Relaxed structures: P63/mmc Hf(0001) on I4/mcm CuAl2(110)

7 cells of Hf(0001) on 3 of CuAl2(110), with [1-540] along [1-13]; the film is strained by +0.6% and −1.5% in the plane and +0.1% along its normal. The learned potential PET-MAD placed the film on the substrate, for up to three pairs of terminations. DFT then relaxed up to 6 Å on each side of the interface, with the rest of the substrate held and the rest of the film rigid, and the same atoms of each slab alone.

The interface (Al36Cu18Hf35), relaxed in r2SCAN+rVV10:
89
Lattice="7.1868 4.2355 0 -7.1868 4.2355 0 0 0 38.4" pbc="T T F"
Al -0.003 2.121 7.618
Al -2.399 6.357 7.618
Al 2.392 6.357 7.618
Cu -5.989 4.237 8.057
Cu -3.593 4.236 8.053
Cu -1.198 4.237 8.057
Cu 1.199 4.236 8.053
Cu 3.593 4.237 8.057
Cu 5.99 4.236 8.053
Al -2.396 2.119 8.766
Al 2.395 2.119 8.766
Al 0 6.355 8.766
Al -0.001 0.754 10.159
Al -4.793 3.489 10.158
Al -0.002 3.489 10.158
Al 4.79 3.489 10.158
Al -2.397 4.99 10.159
Al 2.394 4.99 10.159
Al -2.395 2.118 11.492
Al 2.396 2.118 11.492
Al 0 6.354 11.492
Cu -5.989 4.236 12.244
Cu -3.593 4.236 12.244
Cu -1.198 4.236 12.244
Cu 1.198 4.236 12.244
Cu 3.593 4.236 12.244
Cu 5.989 4.236 12.244
Al 0 2.118 13.014
Al -2.396 6.353 13.014
Al 2.396 6.353 13.014
Al 2.391 3.471 14.344
Al 0.013 4.991 14.347
Al -2.404 3.472 14.358
Al -4.8 5.018 14.357
Al 4.806 5.004 14.367
Al 0.014 7.682 14.36
Al 0.039 2.078 15.774
Al -2.375 6.353 15.752
Al 2.362 6.371 15.787
Cu -1.151 4.234 16.416
Cu 3.556 4.221 16.414
Cu 5.986 4.152 16.44
Cu -3.572 4.327 16.423
Cu -5.979 4.227 16.49
Cu 1.204 4.214 16.509
Al -2.4 2.11 17.256
Al 0.045 6.354 17.804
Al 2.372 2.106 17.93
Al -0.04 3.147 18.479
Al -4.554 3.694 18.524
Al 4.551 3.663 18.531
Al -2.128 4.87 18.535
Al 2.377 5.254 18.526
Al -0.16 0.461 18.566
Hf -2.395 2.125 20.334
Hf 0.751 1.595 20.846
Hf -0.272 4.586 20.849
Hf 2.788 3.846 20.864
Hf -3.506 5.164 20.86
Hf 1.641 6.941 20.852
Hf -1.314 7.448 20.862
Hf -1.051 0.911 23.214
Hf -2.038 3.835 23.174
Hf 3.148 5.75 23.209
Hf 4.135 2.652 23.328
Hf 1.067 3.338 23.321
Hf -5.157 4.511 23.321
Hf 0.012 6.313 23.347
Hf 0.712 1.508 25.803
Hf -2.368 2.113 25.803
Hf 2.765 3.928 25.803
Hf -0.315 4.534 25.803
Hf -3.395 5.139 25.803
Hf 1.739 6.954 25.803
Hf -1.341 7.559 25.803
Hf -1.021 0.871 28.365
Hf 4.112 2.686 28.365
Hf 1.032 3.291 28.365
Hf -2.048 3.896 28.365
Hf -5.128 4.501 28.365
Hf 3.086 5.711 28.365
Hf 0.006 6.316 28.365
Hf 0.697 1.493 30.791
Hf -2.383 2.098 30.791
Hf 2.751 3.913 30.791
Hf -0.33 4.518 30.791
Hf -3.41 5.123 30.791
Hf 1.724 6.939 30.791
Hf -1.356 7.544 30.791

The strained slab of P63/mmc Hf(0001) alone (Hf35), relaxed in r2SCAN+rVV10:
35
Lattice="7.1868 4.2355 0 -7.1868 4.2355 0 0 0 23.04" pbc="T T F"
Hf 0.668 1.495 6.58
Hf -2.412 2.1 6.58
Hf 2.722 3.916 6.58
Hf -0.359 4.521 6.58
Hf -3.439 5.126 6.58
Hf 1.695 6.941 6.58
Hf -1.385 7.546 6.58
Hf -1.035 0.881 8.948
Hf 4.098 2.696 8.948
Hf 1.018 3.302 8.947
Hf -2.062 3.906 8.948
Hf -5.142 4.512 8.948
Hf 3.072 5.722 8.947
Hf -0.008 6.327 8.948
Hf 0.712 1.508 11.52
Hf -2.368 2.113 11.52
Hf 2.765 3.928 11.52
Hf -0.315 4.533 11.52
Hf -3.395 5.138 11.52
Hf 1.738 6.953 11.52
Hf -1.342 7.558 11.52
Hf -1.022 0.87 14.082
Hf 4.112 2.685 14.082
Hf 1.032 3.29 14.082
Hf -2.048 3.895 14.082
Hf -5.128 4.5 14.082
Hf 3.085 5.71 14.082
Hf 0.005 6.316 14.082
Hf 0.697 1.492 16.508
Hf -2.383 2.097 16.508
Hf 2.75 3.913 16.508
Hf -0.33 4.518 16.508
Hf -3.41 5.123 16.508
Hf 1.724 6.938 16.508
Hf -1.357 7.543 16.508

The interface (Al36Cu18Hf35), relaxed in r2SCAN+rVV10:
89
Lattice="7.1868 4.2355 0 -7.1868 4.2355 0 0 0 38.4" pbc="T T F"
Al -0.008 0.748 7.661
Al -4.796 3.498 7.659
Al -0.005 3.498 7.659
Al 4.786 3.497 7.659
Al -2.404 4.984 7.661
Al 2.387 4.984 7.661
Al -2.4 2.121 8.91
Al 2.391 2.121 8.91
Al -0.004 6.357 8.91
Cu -5.992 4.241 9.795
Cu -3.597 4.24 9.798
Cu -1.201 4.241 9.795
Cu 1.194 4.24 9.798
Cu 3.59 4.241 9.795
Cu 5.985 4.24 9.798
Al -0.005 2.123 10.498
Al -2.401 6.359 10.498
Al 2.39 6.359 10.498
Al -2.398 3.469 11.892
Al 2.393 3.469 11.892
Al -4.794 5.017 11.894
Al -0.003 5.017 11.894
Al 4.788 5.017 11.894
Al -0.002 7.705 11.892
Al 0 2.118 13.218
Al -2.396 6.353 13.218
Al 2.396 6.353 13.218
Cu -5.976 4.219 14.004
Cu -3.593 4.234 14.037
Cu -1.216 4.246 14.015
Cu 1.176 4.232 13.982
Cu 3.597 4.241 13.992
Cu 6.008 4.246 13.994
Al 2.402 2.12 14.722
Al -2.404 2.117 14.78
Al -0.003 6.354 14.771
Al 4.827 3.439 16.027
Al 2.356 5.045 16.004
Al 0.017 0.729 16.115
Al -0.007 3.498 16.097
Al -4.772 3.551 16.218
Al -2.385 4.926 16.237
Al 2.42 1.997 17.376
Al -2.402 2.253 17.473
Al -0.022 6.378 17.505
Cu 3.583 4.245 17.937
Cu 1.269 4.127 18.155
Cu 5.915 4.374 18.227
Cu -5.987 4.181 18.393
Cu -1.158 4.324 18.445
Al 0.038 2.124 18.497
Cu -3.571 4.248 18.624
Al 2.367 6.221 18.667
Al -2.422 6.517 18.695
Hf 1.87 1.824 20.613
Hf -1.572 2.423 20.704
Hf 3.696 4.305 20.663
Hf 0.59 4.757 20.709
Hf -0.399 7.83 20.68
Hf -4.573 3.121 21.071
Hf -2.418 5.361 21.094
Hf 0.004 1.178 23.152
Hf 2.049 3.609 23.199
Hf 5.079 3.106 23.297
Hf -1.043 4.099 23.308
Hf 4.07 5.999 23.286
Hf 0.846 6.549 23.279
Hf -4.217 4.867 23.373
Hf 1.656 1.811 25.799
Hf -1.424 2.416 25.799
Hf -4.504 3.021 25.799
Hf 3.709 4.232 25.799
Hf 0.629 4.837 25.799
Hf -2.451 5.442 25.799
Hf -0.397 7.862 25.799
Hf -0.077 1.173 28.361
Hf 5.056 2.989 28.361
Hf 1.976 3.594 28.361
Hf -1.104 4.199 28.361
Hf -4.184 4.804 28.361
Hf 4.03 6.014 28.361
Hf 0.95 6.619 28.361
Hf 1.641 1.796 30.786
Hf -1.439 2.401 30.786
Hf -4.519 3.006 30.786
Hf 3.695 4.216 30.786
Hf 0.615 4.821 30.786
Hf -2.466 5.426 30.786
Hf -0.412 7.847 30.786
